Relaxed structures from a DFT study of the reaction N-Hf(NH2)2(NEtMe)* + NH3 → N-Hf(NH2)3* + HNEtMe (co-reactant's ligand exchange; following N-H* + Hf(NEtMe)4 → N-Hf(NEtMe)3* + HNEtMe and then N-Hf(NEtMe)3* + NH3 → N-Hf(NH2)(NEtMe)2* + HNEtMe and then N-Hf(NH2)(NEtMe)2* + NH3 → N-Hf(NH2)2(NEtMe)* + HNEtMe; the grafted Hf is bonded to one NH and one NH2 of the surface) on β-Si3N4(0001) with 6.0 NH2 and 6.0 NH per nm²

They can include metastable forms and reference structures, such as a clean host or a free molecule. Learned potentials proposed many of the starting structures, and made any amorphous part.

A slab (C3H59HfN73Si45), relaxed in r2SCAN+rVV10 with the first 60 atoms held:
181
Lattice="13.1581 0 0 -6.5791 11.3953 0 0 0 27.5" pbc="T T F"
H 10.907 0.976 6
H 6.859 1.361 6
H 1.971 1.461 6
H 4.328 4.775 6
H 0.28 5.159 6
H 8.55 5.26 6
H -2.251 8.573 6
H 6.859 8.958 6
H 1.971 9.058 6
H 4.546 1.866 6.36
H -0.657 2.727 6.36
H 9.268 3.005 6.359
H -2.033 5.664 6.36
H 5.922 6.525 6.36
H 2.69 6.803 6.359
H 4.546 9.463 6.36
H -0.657 10.323 6.36
H -3.89 10.602 6.359
N 8.772 0 7.197
Si 10.487 0.212 7.197
Si 7.731 1.378 7.197
Si 1.52 2.207 7.197
N -0.203 2.392 7.197
N 4.609 2.426 7.197
N 8.752 2.779 7.197
N 2.193 3.798 7.197
Si 3.908 4.011 7.197
Si 1.152 5.177 7.197
Si 8.099 6.006 7.197
N -1.97 6.225 7.197
N 6.376 6.19 7.197
N 2.173 6.577 7.197
N -4.386 7.597 7.197
Si -2.672 7.809 7.197
Si 7.731 8.975 7.197
Si 1.52 9.804 7.197
N -0.203 9.989 7.197
N 4.609 10.023 7.197
N -4.406 10.375 7.197
N 4.386 0 8.649
N 10.985 1.02 8.649
N 1.97 1.372 8.649
N 6.782 1.406 8.649
Si 5.059 1.591 8.649
Si -1.152 2.42 8.649
Si 9.251 3.586 8.649
N -2.193 3.798 8.649
N 4.406 4.818 8.649
N 0.203 5.205 8.649
N 8.549 5.171 8.649
Si -1.52 5.39 8.649
Si 5.427 6.218 8.649
Si 2.672 7.384 8.649
N 4.386 7.597 8.649
N -2.173 8.617 8.649
N 1.97 8.969 8.649
N 6.782 9.003 8.649
Si 5.059 9.188 8.649
Si -1.152 10.017 8.649
Si -3.908 11.183 8.649
N 8.769 0 10.126
Si 10.486 0.2 10.095
Si 7.736 1.39 10.102
Si 1.506 2.207 10.104
N -0.22 2.392 10.099
N 4.611 2.411 10.092
N 8.762 2.792 10.099
N 2.189 3.799 10.129
Si 3.91 3.996 10.1
Si 1.158 5.191 10.104
Si 8.085 6.008 10.1
N -1.962 6.21 10.097
N 6.36 6.185 10.094
N 2.175 6.595 10.098
N -4.384 7.597 10.127
Si -2.663 7.799 10.104
Si 7.743 8.987 10.099
Si 1.504 9.803 10.11
N -0.221 9.986 10.098
N 4.618 10.013 10.087
N -4.398 10.39 10.096
N 6.791 1.428 11.55
Si 5.404 6.201 11.548
N 6.798 9.009 11.548
Si 5.081 9.17 11.532
N 10.979 1.008 11.551
N 1.949 1.379 11.56
Si 5.071 1.585 11.554
Si -1.165 2.405 11.559
Si 9.247 3.604 11.558
N 4.402 4.797 11.554
N 0.214 5.216 11.562
N 8.536 5.18 11.558
Si -1.504 5.386 11.558
Si 2.658 7.411 11.561
N 4.381 7.592 11.636
N -2.169 8.596 11.561
N 1.953 8.984 11.568
Si -1.157 10.001 11.567
Si -3.912 11.2 11.559
N -2.192 3.799 11.659
N -2.192 11.391 11.652
N -0.173 2.38 12.948
N 4.54 2.45 12.926
N 8.741 2.74 12.943
N 6.408 6.221 12.928
N -2.017 6.253 12.941
N 2.167 6.539 12.945
N 4.573 10.032 12.904
N -4.415 10.326 12.939
Si 10.468 0.193 12.985
Si 7.701 1.377 13.025
Si 1.527 2.203 13.029
Si 3.883 4.022 13.016
Si 1.146 5.172 13.021
Si 8.1 6.02 13.005
Si -2.685 7.828 13.026
Si 7.715 8.965 13.02
N -0.156 9.998 12.954
Si 1.542 9.802 13.061
N 8.765 0.025 13.155
N 2.176 3.798 13.183
N 8.769 7.598 13.179
H 4.138 1.816 13.615
H 2.908 6.513 13.645
H 6.075 6.909 13.604
H 4.169 9.391 13.585
H -3.665 10.288 13.629
H -0.493 10.674 13.642
H -0.564 2.938 13.7
H 9.365 2.885 13.729
H -2.378 5.623 13.651
N 6.699 1.299 14.414
N 2.089 1.381 14.439
N 4.321 4.92 14.42
N -2.252 8.72 14.436
N 6.737 8.859 14.432
H 6.003 2.022 14.516
N 0.171 5.163 14.468
N 8.561 5.186 14.47
N 2.143 9.197 14.537
H 1.784 0.431 14.59
N 10.968 0.695 14.585
H 8.051 4.321 14.612
H 5.293 5.153 14.558
H -0.401 5.995 14.565
H -1.28 8.945 14.589
H 11.971 0.565 14.689
H 6.028 9.534 14.679
H 1.949 8.231 14.77
H 10.79 1.658 14.896
H 7.245 1.167 15.269
H 2.055 1.922 15.292
H -1.384 4 15.342
H 3.881 4.629 15.281
H 0.768 5.078 15.284
H 8.408 5.792 15.269
H -2.717 8.443 15.289
H 7.221 8.535 15.257
H 10.163 4.223 15.409
N 10.903 3.56 15.646
H 4.589 7.53 15.561
Hf 2.929 10.518 16.001
H 9.212 1.92 16.278
N 8.859 1.019 16.574
C 4.416 7.501 16.638
H 10.939 3.486 16.657
H 3.34 7.539 16.82
N 4.728 9.961 16.834
H 6.649 10.86 16.947
H 4.795 6.548 17.016
H 11.856 0.585 17.082
H 6.212 8.534 17.208
C 5.12 8.655 17.329
C 5.626 10.98 17.345
H 8.252 1.147 17.371
H 0.852 9.352 17.364
N 1.823 9.618 17.469
H 4.944 8.595 18.419
H 2.064 9.563 18.449
H 5.703 10.94 18.443

A slab (C3H59HfN73Si45), relaxed in r2SCAN+rVV10 with the first 60 atoms held:
181
Lattice="13.1581 0 0 -6.5791 11.3953 0 0 0 27.5" pbc="T T F"
H 10.907 0.976 6
H 6.859 1.361 6
H 1.971 1.461 6
H 4.328 4.775 6
H 0.28 5.159 6
H 8.55 5.26 6
H -2.251 8.573 6
H 6.859 8.958 6
H 1.971 9.058 6
H 4.546 1.866 6.36
H -0.657 2.727 6.36
H 9.268 3.005 6.359
H -2.033 5.664 6.36
H 5.922 6.525 6.36
H 2.69 6.803 6.359
H 4.546 9.463 6.36
H -0.657 10.323 6.36
H -3.89 10.602 6.359
N 8.772 0 7.197
Si 10.487 0.212 7.197
Si 7.731 1.378 7.197
Si 1.52 2.207 7.197
N -0.203 2.392 7.197
N 4.609 2.426 7.197
N 8.752 2.779 7.197
N 2.193 3.798 7.197
Si 3.908 4.011 7.197
Si 1.152 5.177 7.197
Si 8.099 6.006 7.197
N -1.97 6.225 7.197
N 6.376 6.19 7.197
N 2.173 6.577 7.197
N -4.386 7.597 7.197
Si -2.672 7.809 7.197
Si 7.731 8.975 7.197
Si 1.52 9.804 7.197
N -0.203 9.989 7.197
N 4.609 10.023 7.197
N -4.406 10.375 7.197
N 4.386 0 8.649
N 10.985 1.02 8.649
N 1.97 1.372 8.649
N 6.782 1.406 8.649
Si 5.059 1.591 8.649
Si -1.152 2.42 8.649
Si 9.251 3.586 8.649
N -2.193 3.798 8.649
N 4.406 4.818 8.649
N 0.203 5.205 8.649
N 8.549 5.171 8.649
Si -1.52 5.39 8.649
Si 5.427 6.218 8.649
Si 2.672 7.384 8.649
N 4.386 7.597 8.649
N -2.173 8.617 8.649
N 1.97 8.969 8.649
N 6.782 9.003 8.649
Si 5.059 9.188 8.649
Si -1.152 10.017 8.649
Si -3.908 11.183 8.649
Si 10.492 0.2 10.102
Si 7.739 1.389 10.102
Si 1.505 2.208 10.102
N -0.219 2.391 10.095
N 4.616 2.413 10.093
N 8.761 2.791 10.094
N 2.193 3.799 10.133
Si 3.914 3.998 10.101
Si 1.159 5.19 10.101
Si 8.085 6.006 10.102
N -1.963 6.211 10.095
N 6.36 6.192 10.095
N 2.182 6.591 10.095
N -4.387 7.598 10.134
Si -2.665 7.798 10.102
Si 7.737 8.988 10.102
Si 1.506 9.801 10.11
N -0.219 9.987 10.093
N 4.617 10.009 10.097
N -4.399 10.389 10.094
N 2.194 11.393 10.132
N 4.386 0.002 11.643
N 10.991 0.999 11.556
N 1.951 1.374 11.556
N 6.796 1.422 11.553
Si 5.079 1.587 11.553
Si -1.163 2.406 11.557
Si 9.245 3.599 11.557
N 10.965 3.796 11.648
N 4.413 4.801 11.554
N 0.215 5.221 11.555
N 8.531 5.174 11.557
Si -1.506 5.383 11.555
Si 5.416 6.208 11.556
Si 2.665 7.402 11.557
N -2.166 8.599 11.556
N 1.943 8.97 11.57
N 6.794 9.021 11.559
Si 5.072 9.186 11.559
Si -1.163 10.008 11.553
Si -3.91 11.199 11.554
N 4.386 7.598 11.652
N -0.154 2.424 12.935
N 4.565 2.452 12.933
N 8.75 2.725 12.938
N -2.023 6.245 12.937
N 6.422 6.222 12.938
N 2.194 6.504 12.938
N -0.167 10.034 12.937
N 4.547 10.047 12.945
N -4.396 10.319 12.937
Si 10.464 0.235 13.022
Si 7.719 1.364 13.023
Si 1.539 2.206 13.018
Si 3.901 4.02 13.014
Si 1.146 5.152 13.014
Si 8.116 6.006 13.019
Si -2.679 7.822 13.018
Si 7.731 8.958 13.015
Si 1.526 9.801 13.052
N 8.764 -0.001 13.184
N 2.197 3.794 13.183
N -4.384 7.595 13.187
H 4.168 1.819 13.626
H 9.506 2.672 13.622
H -0.49 3.104 13.617
H -2.453 5.612 13.612
H 2.971 6.416 13.595
H 6.081 6.896 13.622
H 4.119 9.407 13.613
H -3.639 10.276 13.618
H -0.508 10.732 13.596
H 1.83 7.938 14.279
N 10.907 1.15 14.416
N 6.717 1.303 14.422
N 2.096 1.373 14.43
N 4.339 4.926 14.421
N 0.134 5.083 14.413
N 8.676 5.174 14.428
N -2.219 8.719 14.426
N 6.719 8.909 14.42
H 11.887 1.371 14.523
H -0.554 5.818 14.502
H -1.227 8.898 14.519
N 1.956 8.936 14.475
H 6.071 9.681 14.494
H 1.78 0.423 14.558
H 6.077 2.06 14.601
H 8.374 4.218 14.557
H 5.319 5.127 14.563
H 10.517 0.766 15.27
H 7.146 0.935 15.262
H 2.009 1.91 15.282
H 3.898 4.605 15.272
H 0.643 4.956 15.277
H 8.605 5.707 15.283
H -2.602 8.353 15.288
H 7.219 8.763 15.287
H 4.594 10.122 15.886
H -0.388 10.479 15.98
H -0.47 7.23 16.259
Hf 2.051 9.305 16.487
N 3.924 10.167 16.643
N 0.316 10.402 16.705
H 3.422 5.813 17.137
H 4.145 7.423 17.247
H 1.112 5.535 17.278
C -0.415 7.048 17.335
N 2.037 7.407 17.297
H 4.325 10.746 17.367
H 0.022 11.001 17.465
H -1.181 6.314 17.593
C 3.321 6.804 17.607
C 0.962 6.538 17.718
H -0.648 7.99 17.834
H 3.457 6.653 18.693
H 1.003 6.373 18.812
N 2.146 10.077 18.846
H 2.218 11.08 18.981
H 2.95 9.647 19.29
H 1.32 9.757 19.338

A slab (C3H59HfN73Si45), relaxed in r2SCAN+rVV10 with the first 60 atoms held:
181
Lattice="13.1581 0 0 -6.5791 11.3953 0 0 0 27.5" pbc="T T F"
H 10.907 0.976 6
H 6.859 1.361 6
H 1.971 1.461 6
H 4.328 4.775 6
H 0.28 5.159 6
H 8.55 5.26 6
H -2.251 8.573 6
H 6.859 8.958 6
H 1.971 9.058 6
H 4.546 1.866 6.36
H -0.657 2.727 6.36
H 9.268 3.005 6.359
H -2.033 5.664 6.36
H 5.922 6.525 6.36
H 2.69 6.803 6.359
H 4.546 9.463 6.36
H -0.657 10.323 6.36
H -3.89 10.602 6.359
N 8.772 0 7.197
Si 10.487 0.212 7.197
Si 7.731 1.378 7.197
Si 1.52 2.207 7.197
N -0.203 2.392 7.197
N 4.609 2.426 7.197
N 8.752 2.779 7.197
N 2.193 3.798 7.197
Si 3.908 4.011 7.197
Si 1.152 5.177 7.197
Si 8.099 6.006 7.197
N -1.97 6.225 7.197
N 6.376 6.19 7.197
N 2.173 6.577 7.197
N -4.386 7.597 7.197
Si -2.672 7.809 7.197
Si 7.731 8.975 7.197
Si 1.52 9.804 7.197
N -0.203 9.989 7.197
N 4.609 10.023 7.197
N -4.406 10.375 7.197
N 4.386 0 8.649
N 10.985 1.02 8.649
N 1.97 1.372 8.649
N 6.782 1.406 8.649
Si 5.059 1.591 8.649
Si -1.152 2.42 8.649
Si 9.251 3.586 8.649
N -2.193 3.798 8.649
N 4.406 4.818 8.649
N 0.203 5.205 8.649
N 8.549 5.171 8.649
Si -1.52 5.39 8.649
Si 5.427 6.218 8.649
Si 2.672 7.384 8.649
N 4.386 7.597 8.649
N -2.173 8.617 8.649
N 1.97 8.969 8.649
N 6.782 9.003 8.649
Si 5.059 9.188 8.649
Si -1.152 10.017 8.649
Si -3.908 11.183 8.649
N 8.769 0 10.124
Si 10.486 0.201 10.096
Si 7.736 1.39 10.102
Si 1.506 2.207 10.104
N -0.221 2.392 10.099
N 4.611 2.41 10.092
N 8.763 2.792 10.099
N 2.189 3.799 10.13
Si 3.91 3.996 10.099
Si 1.158 5.191 10.104
Si 8.085 6.009 10.1
N -1.962 6.21 10.097
N 6.36 6.185 10.093
N 2.175 6.594 10.098
N -4.384 7.596 10.127
Si -2.663 7.799 10.104
Si 7.743 8.987 10.098
Si 1.504 9.803 10.11
N -0.221 9.986 10.099
N 4.618 10.013 10.087
N -4.397 10.39 10.095
N 6.791 1.429 11.549
Si 5.403 6.201 11.547
N 6.798 9.008 11.548
Si 5.081 9.17 11.532
N 10.98 1.007 11.552
N 1.949 1.378 11.56
Si 5.071 1.585 11.554
Si -1.165 2.405 11.559
Si 9.248 3.604 11.557
N 4.402 4.797 11.554
N 0.214 5.216 11.562
N 8.536 5.18 11.558
Si -1.504 5.386 11.558
Si 2.658 7.411 11.561
N 4.381 7.592 11.635
N -2.169 8.596 11.561
N 1.953 8.984 11.568
Si -1.156 10 11.568
Si -3.911 11.2 11.558
N -2.191 3.799 11.659
N -2.191 11.391 11.653
N -0.173 2.381 12.949
N 4.54 2.45 12.926
N 8.742 2.74 12.942
N 6.407 6.223 12.926
N -2.018 6.252 12.941
N 2.168 6.539 12.946
N 4.574 10.032 12.904
N -4.414 10.326 12.938
Si 10.466 0.192 12.986
Si 7.702 1.378 13.024
Si 1.527 2.203 13.029
Si 3.883 4.022 13.016
Si 1.146 5.172 13.022
Si 8.098 6.02 13.005
Si -2.685 7.827 13.026
Si 7.716 8.964 13.019
N -0.157 9.997 12.956
N 8.763 0.025 13.149
Si 1.542 9.803 13.062
N 2.176 3.798 13.184
N 8.768 7.597 13.179
H 4.14 1.816 13.616
H 2.91 6.511 13.643
H 6.074 6.91 13.602
H 4.169 9.391 13.584
H -3.665 10.287 13.628
H -0.493 10.673 13.643
H -0.559 2.948 13.696
H 9.366 2.885 13.729
H -2.378 5.623 13.652
N 6.702 1.302 14.414
N 2.09 1.38 14.439
N 4.324 4.92 14.42
N -2.254 8.719 14.437
N 6.738 8.86 14.43
H 6.007 2.026 14.519
N 0.169 5.161 14.467
N 8.551 5.184 14.472
N 2.146 9.196 14.536
H 1.785 0.429 14.587
N 10.962 0.689 14.589
H 8.048 4.313 14.603
H 5.297 5.15 14.556
H -0.402 5.993 14.566
H -1.282 8.946 14.59
H 11.966 0.568 14.693
H 6.029 9.537 14.674
H 1.956 8.227 14.763
H 10.775 1.649 14.904
H 7.244 1.159 15.268
H 2.053 1.919 15.292
H 3.886 4.629 15.281
H 0.765 5.072 15.284
H 8.376 5.786 15.27
H -2.717 8.44 15.289
H 7.224 8.542 15.256
H -1.398 3.989 15.355
H 10.152 4.224 15.424
H 4.627 7.515 15.576
N 10.887 3.557 15.664
Hf 2.938 10.497 16.016
H 9.211 1.892 16.301
N 8.852 0.991 16.587
H 10.927 3.492 16.676
C 4.462 7.491 16.655
H 3.387 7.521 16.845
N 4.747 9.955 16.84
H 6.656 10.88 16.925
H 4.851 6.544 17.036
H 11.851 0.587 17.085
H 6.251 8.548 17.199
C 5.16 8.655 17.334
C 5.638 10.986 17.34
H 8.246 1.114 17.387
H 0.885 9.261 17.367
N 1.842 9.569 17.475
H 5 8.597 18.426
H 5.733 10.944 18.436
H 2.087 9.512 18.454

A slab (C3H56HfN72Si45), relaxed in r2SCAN+rVV10 with the first 60 atoms held:
177
Lattice="13.1581 0 0 -6.5791 11.3953 0 0 0 27.5" pbc="T T F"
H 10.907 0.976 6
H 6.859 1.361 6
H 1.971 1.461 6
H 4.328 4.775 6
H 0.28 5.159 6
H 8.55 5.26 6
H -2.251 8.573 6
H 6.859 8.958 6
H 1.971 9.058 6
H 4.546 1.866 6.36
H -0.657 2.727 6.36
H 9.268 3.005 6.359
H -2.033 5.664 6.36
H 5.922 6.525 6.36
H 2.69 6.803 6.359
H 4.546 9.463 6.36
H -0.657 10.323 6.36
H -3.89 10.602 6.359
N 8.772 0 7.197
Si 10.487 0.212 7.197
Si 7.731 1.378 7.197
Si 1.52 2.207 7.197
N -0.203 2.392 7.197
N 4.609 2.426 7.197
N 8.752 2.779 7.197
N 2.193 3.798 7.197
Si 3.908 4.011 7.197
Si 1.152 5.177 7.197
Si 8.099 6.006 7.197
N -1.97 6.225 7.197
N 6.376 6.19 7.197
N 2.173 6.577 7.197
N -4.386 7.597 7.197
Si -2.672 7.809 7.197
Si 7.731 8.975 7.197
Si 1.52 9.804 7.197
N -0.203 9.989 7.197
N 4.609 10.023 7.197
N -4.406 10.375 7.197
N 4.386 0 8.649
N 10.985 1.02 8.649
N 1.97 1.372 8.649
N 6.782 1.406 8.649
Si 5.059 1.591 8.649
Si -1.152 2.42 8.649
Si 9.251 3.586 8.649
N -2.193 3.798 8.649
N 4.406 4.818 8.649
N 0.203 5.205 8.649
N 8.549 5.171 8.649
Si -1.52 5.39 8.649
Si 5.427 6.218 8.649
Si 2.672 7.384 8.649
N 4.386 7.597 8.649
N -2.173 8.617 8.649
N 1.97 8.969 8.649
N 6.782 9.003 8.649
Si 5.059 9.188 8.649
Si -1.152 10.017 8.649
Si -3.908 11.183 8.649
Si 10.487 0.199 10.092
Si 7.735 1.387 10.101
Si 1.505 2.207 10.104
N -0.22 2.392 10.098
N 4.611 2.411 10.091
N 8.762 2.789 10.098
N 2.19 3.798 10.129
Si 3.91 3.997 10.1
Si 1.159 5.191 10.104
Si 8.085 6.01 10.1
N -1.961 6.213 10.095
N 6.359 6.187 10.096
N 2.178 6.595 10.101
N -4.384 7.598 10.126
Si -2.664 7.799 10.103
Si 7.742 8.987 10.099
Si 1.504 9.801 10.111
N -0.22 9.985 10.099
N 4.619 10.012 10.09
N -4.399 10.39 10.095
N 2.192 11.394 10.127
N 10.98 1.013 11.545
N 6.788 1.414 11.546
Si 9.25 3.608 11.549
Si 5.082 9.172 11.54
N 1.942 1.374 11.56
Si 5.068 1.583 11.552
Si -1.164 2.412 11.558
N -2.191 3.804 11.65
N 4.4 4.798 11.555
N 0.216 5.217 11.558
N 8.542 5.184 11.554
Si -1.501 5.39 11.555
Si 5.408 6.199 11.555
Si 2.658 7.408 11.568
N -2.17 8.597 11.559
N 1.955 8.984 11.571
N 6.798 9.005 11.55
Si -1.159 10.001 11.567
Si -3.915 11.198 11.559
N 4.383 7.593 11.652
N -2.195 11.39 11.652
N 4.539 2.449 12.925
N 8.734 2.737 12.923
N 6.417 6.202 12.937
N -2.015 6.254 12.938
N 4.579 10.05 12.911
N -4.416 10.322 12.939
Si 10.456 0.204 12.97
Si 7.695 1.381 13.022
Si 1.522 2.203 13.027
N -0.181 2.393 12.957
Si 3.879 4.02 13.016
Si 1.135 5.169 13.028
Si 8.111 6.011 13.013
N 2.154 6.541 12.955
Si -2.682 7.826 13.025
Si 7.717 8.958 13.021
N -0.159 9.996 12.955
Si 1.538 9.8 13.062
N 8.759 0.026 13.158
N 2.173 3.797 13.181
N 8.772 7.593 13.181
H 4.135 1.814 13.612
H -0.512 3.067 13.646
H -2.36 5.615 13.649
H 6.082 6.886 13.616
H 4.18 9.409 13.595
H -3.665 10.284 13.627
H -0.501 10.663 13.646
H 2.894 6.513 13.655
H 9.185 3.071 13.763
N 6.705 1.323 14.418
N 2.088 1.377 14.434
N 4.318 4.915 14.421
N 0.131 5.088 14.439
N -2.254 8.72 14.436
N 6.737 8.854 14.43
H 5.999 2.038 14.514
N 8.615 5.165 14.455
N 2.138 9.202 14.541
H 1.786 0.425 14.582
N 10.936 0.748 14.573
H 5.288 5.144 14.571
H -0.471 5.883 14.604
H -1.28 8.932 14.599
H 11.947 0.742 14.682
H 8.026 4.386 14.724
H 6.042 9.541 14.686
H 10.626 1.678 14.83
H 1.948 8.234 14.774
H 8.71 5.791 15.245
H 7.209 8.502 15.249
H 7.241 1.186 15.277
H 2.054 1.914 15.289
H 3.859 4.645 15.279
H 0.65 4.86 15.277
H -2.731 8.454 15.285
H 4.6 7.531 15.551
Hf 2.922 10.526 16
H 9.171 1.956 16.361
N 8.851 1.027 16.6
C 4.426 7.511 16.628
H 3.35 7.546 16.81
N 4.728 9.975 16.815
H 6.643 10.889 16.908
H 4.808 6.563 17.015
H 11.844 0.602 17.082
H 6.218 8.555 17.187
C 5.126 8.671 17.312
C 5.626 10.996 17.324
H 8.253 1.106 17.411
H 0.878 9.287 17.359
N 1.828 9.619 17.468
H 4.954 8.616 18.402
H 2.075 9.57 18.447
H 5.72 10.942 18.42

A slab (H50HfN72Si45), relaxed in r2SCAN+rVV10 with the first 60 atoms held:
168
Lattice="13.1581 0 0 -6.5791 11.3953 0 0 0 27.5" pbc="T T F"
H 10.907 0.976 6
H 6.859 1.361 6
H 1.971 1.461 6
H 4.328 4.775 6
H 0.28 5.159 6
H 8.55 5.26 6
H -2.251 8.573 6
H 6.859 8.958 6
H 1.971 9.058 6
H 4.546 1.866 6.36
H -0.657 2.727 6.36
H 9.268 3.005 6.359
H -2.033 5.664 6.36
H 5.922 6.525 6.36
H 2.69 6.803 6.359
H 4.546 9.463 6.36
H -0.657 10.323 6.36
H -3.89 10.602 6.359
N 8.772 0 7.197
Si 10.487 0.212 7.197
Si 7.731 1.378 7.197
Si 1.52 2.207 7.197
N -0.203 2.392 7.197
N 4.609 2.426 7.197
N 8.752 2.779 7.197
N 2.193 3.798 7.197
Si 3.908 4.011 7.197
Si 1.152 5.177 7.197
Si 8.099 6.006 7.197
N -1.97 6.225 7.197
N 6.376 6.19 7.197
N 2.173 6.577 7.197
N -4.386 7.597 7.197
Si -2.672 7.809 7.197
Si 7.731 8.975 7.197
Si 1.52 9.804 7.197
N -0.203 9.989 7.197
N 4.609 10.023 7.197
N -4.406 10.375 7.197
N 4.386 0 8.649
N 10.985 1.02 8.649
N 1.97 1.372 8.649
N 6.782 1.406 8.649
Si 5.059 1.591 8.649
Si -1.152 2.42 8.649
Si 9.251 3.586 8.649
N -2.193 3.798 8.649
N 4.406 4.818 8.649
N 0.203 5.205 8.649
N 8.549 5.171 8.649
Si -1.52 5.39 8.649
Si 5.427 6.218 8.649
Si 2.672 7.384 8.649
N 4.386 7.597 8.649
N -2.173 8.617 8.649
N 1.97 8.969 8.649
N 6.782 9.003 8.649
Si 5.059 9.188 8.649
Si -1.152 10.017 8.649
Si -3.908 11.183 8.649
Si 10.487 0.2 10.091
Si 7.734 1.386 10.101
Si 1.505 2.207 10.104
N -0.22 2.392 10.097
N 4.613 2.412 10.092
N 8.762 2.787 10.097
N 2.19 3.798 10.13
Si 3.911 3.998 10.101
Si 1.16 5.191 10.103
Si 8.086 6.009 10.1
N -1.962 6.214 10.094
N 6.359 6.187 10.096
N 2.179 6.595 10.1
N -4.385 7.597 10.123
Si -2.665 7.8 10.102
Si 7.741 8.986 10.1
Si 1.503 9.801 10.11
N -0.221 9.987 10.098
N 4.62 10.013 10.092
N -4.4 10.39 10.096
N 2.192 11.393 10.132
N 10.975 1.018 11.541
N 6.788 1.406 11.547
Si 9.25 3.605 11.549
Si 5.084 9.179 11.544
N 1.94 1.374 11.561
Si 5.067 1.583 11.553
Si -1.164 2.415 11.557
N -2.19 3.805 11.648
N 4.398 4.803 11.554
N 0.216 5.217 11.557
N 8.543 5.182 11.553
Si -1.501 5.39 11.553
Si 5.409 6.203 11.555
Si 2.661 7.41 11.567
N -2.17 8.598 11.557
N 1.955 8.984 11.569
N 6.799 9.003 11.552
Si -1.161 10.003 11.565
Si -3.92 11.196 11.562
N 4.385 7.598 11.654
N -2.2 11.391 11.654
N 4.535 2.454 12.922
N 8.737 2.73 12.921
N 6.418 6.196 12.936
N -2.009 6.255 12.937
N -0.161 10 12.949
N 4.59 10.066 12.917
N -4.423 10.32 12.943
Si 10.457 0.216 12.969
Si 7.691 1.378 13.028
Si 1.521 2.205 13.026
N -0.182 2.397 12.957
Si 3.877 4.027 13.015
Si 1.137 5.173 13.026
Si 8.112 6.009 13.01
N 2.158 6.54 12.95
Si -2.68 7.826 13.022
Si 7.714 8.951 13.027
Si 1.533 9.789 13.064
N 8.759 0.019 13.191
N 2.172 3.799 13.182
N -4.381 7.589 13.173
H 4.13 1.819 13.61
H -0.511 3.077 13.641
H 6.087 6.886 13.613
H 4.219 9.424 13.615
H -3.669 10.281 13.629
H -0.503 10.663 13.645
H -2.345 5.615 13.651
H 2.898 6.513 13.651
H 9.119 3.122 13.771
N 6.693 1.334 14.414
N 2.087 1.379 14.432
N 4.315 4.926 14.424
N 0.135 5.097 14.439
N -2.251 8.719 14.434
N 6.744 8.808 14.436
H 5.985 2.048 14.492
N 8.609 5.161 14.456
N 2.126 9.184 14.536
H 1.793 0.424 14.577
N 10.914 0.81 14.565
H 5.289 5.151 14.559
H -0.461 5.896 14.606
H -1.279 8.933 14.601
H 11.923 0.84 14.682
H 6.026 9.447 14.75
H 10.569 1.741 14.772
H 7.986 4.422 14.757
H 1.971 8.21 14.762
H 8.761 5.792 15.232
H 7.212 8.395 15.229
H 7.227 1.214 15.279
H 2.065 1.915 15.288
H 3.879 4.619 15.281
H 0.657 4.867 15.275
H -2.735 8.464 15.282
Hf 2.925 10.585 15.917
H 9.136 1.953 16.48
N 8.751 1.024 16.596
N 4.821 10.11 16.553
H 5.607 10.743 16.599
H 4.998 9.333 17.174
H 1.252 8.929 17.31
H 8.15 1.044 17.409
N 2.043 9.546 17.435
H 2.235 9.629 18.424
